Relaxed surfaces of PrNiSn3 (Cmmm)

Miller indices refer to the conventional cell with roughly a = 4.5 Å, b = 24.0 Å, c = 4.5 Å. A slab's termination, or an adsorbate's site, needn't be the most stable one. Unless it was free, the lattice is the bulk crystal's, which may come from another functional.

A (131) slab (8 Ni, 8 Pr and 24 Sn atoms), relaxed in r2SCAN:
40
Lattice="6.343 0 0 -1.5572 12.8259 0 0 0 25.4598" pbc="T T F"
Sn 1.905 7.988 7.941
Sn -0.07 12.027 8.015
Sn 3.275 12.022 7.997
Ni 0.004 3.72 8.402
Pr 3.075 4.966 8.45
Sn -0.146 6.131 8.393
Pr 4.856 9.124 8.499
Sn 1.694 1.969 8.672
Sn 4.627 1.995 8.669
Ni 1.596 10.305 8.797
Ni 3.156 2.425 10.802
Sn 3.138 10.884 10.82
Sn 4.84 6.892 10.905
Sn 0.089 10.889 10.855
Pr -0.02 3.771 11.149
Pr 1.611 7.923 11.283
Sn 1.525 0.782 11.689
Sn 4.783 0.77 11.678
Sn 3.152 4.726 11.668
Ni 4.775 9.2 11.769
Ni -0.027 1.273 13.691
Sn 1.596 5.747 13.792
Sn -0.036 9.703 13.782
Sn 3.223 9.691 13.77
Pr 3.137 2.55 14.177
Pr 4.768 6.702 14.311
Sn -0.092 3.582 14.554
Sn 0.053 12.415 14.64
Sn 3.101 12.41 14.605
Ni 1.591 8.049 14.658
Ni 3.152 0.168 16.663
Sn 0.121 8.478 16.79
Sn 3.054 8.504 16.788
Pr -0.108 1.349 16.961
Pr 1.673 5.507 17.01
Sn 4.894 4.342 17.067
Ni 4.744 6.754 17.058
Sn 3.26 11.272 17.445
Sn 2.842 2.485 17.518
Sn -0.085 11.278 17.462

A (111) slab (8 Ni, 8 Pr and 24 Sn atoms), relaxed in r2SCAN:
40
Lattice="6.343 0 0 1.5953 12.0161 0 0 0 27.4417" pbc="T T F"
Sn 6.653 5.749 8.048
Pr 3.294 4.442 8.187
Ni 6.238 3.354 8.322
Sn 6.355 10.75 8.907
Sn 1.649 1.738 9.038
Sn 4.661 1.608 9.052
Sn 3.022 10.892 9.121
Sn 4.702 7.037 9.652
Pr 1.559 8.054 10.09
Ni 4.696 9.421 10.29
Ni 3.187 2.665 10.957
Pr 6.387 4.018 11.074
Sn 3.292 5.104 11.352
Sn 6.343 10.419 11.978
Sn 3.201 10.406 12.115
Sn 1.577 1.24 12.238
Sn 4.785 1.239 12.234
Sn 1.524 6.576 13.012
Pr 4.728 7.628 13.14
Ni 1.531 9.005 13.411
Ni 6.369 2.174 14.03
Pr 3.172 3.551 14.302
Sn 6.376 4.603 14.43
Sn 3.115 9.94 15.208
Sn 6.323 9.939 15.204
Sn 4.699 0.773 15.327
Sn 1.557 0.76 15.464
Sn 4.608 6.075 16.09
Pr 1.513 7.161 16.368
Ni 4.713 8.514 16.485
Ni 3.204 1.758 17.151
Pr 6.341 3.125 17.352
Sn 3.198 4.142 17.79
Sn 4.878 0.287 18.321
Sn 6.251 9.441 18.404
Sn 3.24 9.572 18.389
Sn 1.545 0.429 18.535
Ni 1.662 7.825 19.12
Pr 4.606 6.737 19.254
Sn 1.247 5.43 19.393

A (110) slab (6 Ni, 6 Pr and 18 Sn atoms), relaxed in r2SCAN:
30
Lattice="4.4717 0 0 0 12.1215 0 0 0 28.2913" pbc="T T F"
Sn 0 2.851 7.432
Sn 2.236 5.653 8.201
Ni 2.236 3.202 8.341
Pr 0 8.123 9.1
Sn 2.236 10.565 9.339
Sn 2.236 1.309 9.893
Pr 0 3.978 10.54
Sn 2.236 6.624 10.942
Ni 2.236 9.045 11.531
Sn 0 10.323 11.52
Sn 0 0.966 12.176
Ni 2.236 2.146 12.353
Sn 2.236 4.551 12.911
Pr 0 7.382 13.366
Sn 2.236 9.88 13.907
Sn 2.236 0.572 14.384
Pr 0 3.07 14.926
Sn 2.236 5.901 15.381
Ni 2.236 8.306 15.938
Sn 0 9.486 16.116
Sn 0 0.129 16.772
Ni 2.236 1.407 16.76
Sn 2.236 3.828 17.349
Pr 0 6.474 17.752
Sn 2.236 9.143 18.399
Sn 2.236 12.009 18.952
Pr 0 2.329 19.191
Ni 2.236 7.25 19.95
Sn 2.236 4.799 20.09
Sn 0 7.601 20.859

A (101) slab (14 Ni, 14 Pr and 42 Sn atoms), relaxed in r2SCAN:
70
Lattice="6.343 0 0 0 23.8221 0 0 0 25.0744" pbc="T T F"
Sn 5.062 6.593 7.688
Sn 5.062 17.23 7.688
Sn 4.792 1.467 7.84
Sn 4.792 22.355 7.84
Sn 1.5 1.464 7.862
Sn 1.5 22.358 7.862
Pr 1.698 7.873 8.012
Pr 1.698 15.949 8.012
Ni 4.708 8.941 8.305
Ni 4.708 14.881 8.305
Sn 3.112 5.091 9.097
Sn 3.112 18.731 9.097
Sn 0.075 10.472 9.285
Sn 0.075 13.35 9.285
Ni 3.15 2.65 9.402
Pr 6.304 4.024 9.426
Sn 3.107 10.496 9.364
Sn 3.107 13.327 9.364
Pr 6.304 19.798 9.426
Ni 3.15 21.172 9.402
Sn 4.743 1.426 10.937
Pr 4.812 7.911 10.89
Pr 4.812 15.911 10.89
Sn 4.743 22.396 10.937
Sn 1.566 1.431 10.95
Sn 1.702 6.765 11.027
Ni 1.559 9.234 11.032
Ni 1.559 14.588 11.032
Sn 1.702 17.057 11.027
Sn 1.566 22.391 10.95
Ni 6.324 2.625 12.537
Pr 3.153 4.016 12.537
Sn 6.324 5.093 12.537
Sn 3.153 10.484 12.537
Sn 6.324 10.491 12.537
Sn 3.153 13.338 12.537
Sn 6.324 13.331 12.537
Sn 6.324 18.729 12.537
Pr 3.153 19.806 12.537
Ni 6.324 21.197 12.537
Sn 4.603 6.765 14.048
Ni 4.746 9.234 14.042
Ni 4.746 14.588 14.042
Sn 4.603 17.057 14.048
Sn 1.562 1.426 14.137
Sn 4.739 1.431 14.124
Sn 1.562 22.396 14.137
Sn 4.739 22.391 14.124
Pr 1.493 7.911 14.185
Pr 1.493 15.911 14.185
Pr 0.001 4.024 15.648
Pr 0.001 19.798 15.648
Ni 3.155 2.65 15.673
Sn 3.198 10.496 15.711
Sn 3.198 13.327 15.711
Ni 3.155 21.172 15.673
Sn 6.23 10.472 15.789
Sn 6.23 13.35 15.789
Sn 3.193 5.091 15.977
Sn 3.193 18.731 15.977
Ni 1.597 8.941 16.769
Ni 1.597 14.881 16.769
Pr 4.607 7.873 17.062
Pr 4.607 15.949 17.062
Sn 1.513 1.467 17.234
Sn 4.805 1.464 17.213
Sn 1.513 22.355 17.234
Sn 4.805 22.358 17.213
Sn 1.243 6.593 17.387
Sn 1.243 17.23 17.387
